Tetragonal Nb3V3Al2 from first principles

This crystal was derived from V3Al (P4/mmm; itself a constructed crystal) by replacing 50% of the V by Nb in an ordered pattern.

The geometry is from r2SCAN (our DFT code, 500 eV cutoff) under symmetry constraints. Values from the hybrid HSE06 (our DFT code) and PBEsol (our DFT code) follow a separate relaxation.

Computing times, on virtual CPUs of a shared AMD EPYC server
Method | k-points | One run
r2SCAN (our DFT code) | 9×9×9 | 77 s on 1 CPU
PBEsol (our DFT code) | 9×9×9 | 47 s on 1 CPU
r2SCAN+rVV10 (our DFT code) | 9×9×9 | 62 s on 1 CPU
TM (VASP) | 9×9×9 | not given
HSE03 (our DFT code) | 7×7×7 | 77 s on 6 CPUs
HSE06 (our DFT code) | 7×7×7 | 1.8 min on 6 CPUs
One run is the wall time to compute the 8-atom cell from scratch, at fixed geometry with those k-points, plus any analysis of its bands, orbitals and charges, which differs between methods.

HSE06 tends to make a metal's bands too wide and its moments too large, so a GGA is often nearer to measurement. The density of states is a broadened average over interpolated bands, and can be 20% or more from the value at the Fermi level itself.

Formation energy (eV/atom): r2SCAN gives −0.145, HSE06 gives −0.190, PBEsol gives −0.103
Volume per atom (Å³): r2SCAN gives 15.68, HSE06 gives 15.56, PBEsol gives 15.35
Bulk modulus (GPa): HSE06 gives 166, PBEsol gives 163
Density of states within 0.4 eV of E_F (states/eV per atom): r2SCAN gives 0.75, HSE06 gives 0.51, PBEsol gives 0.80
Shear modulus (GPa): PBEsol gives 50
Debye temperature from elasticity (K): PBEsol gives 373

It has no band gap in r2SCAN, and the states at the Fermi level are mainly V d and Nb d. It has none in HSE03 or HSE06 either.

At 0 K, r2SCAN finds no imaginary vibration at the zone centre. Its r2SCAN energy of mixing from V3Al and Nb3Al in the P4/mmm structure is +50 meV/atom.

The crystal is tetragonal (I4mm). Its primitive cell in extended XYZ format, in Å:
8
Lattice="-3.2173 0 -3.2173 3.2173 0 -3.2173 0 -6.0586 3.2173" pbc="T T T"
Al 0 -2.976 0
Al 0 -2.976 -3.217
V 0 -0.057 0
V 0 -0.057 -3.217
V -1.609 -1.38 -1.609
Nb 1.609 -1.445 -1.609
Nb 1.609 -4.66 -1.609
Nb -1.609 -4.626 -1.609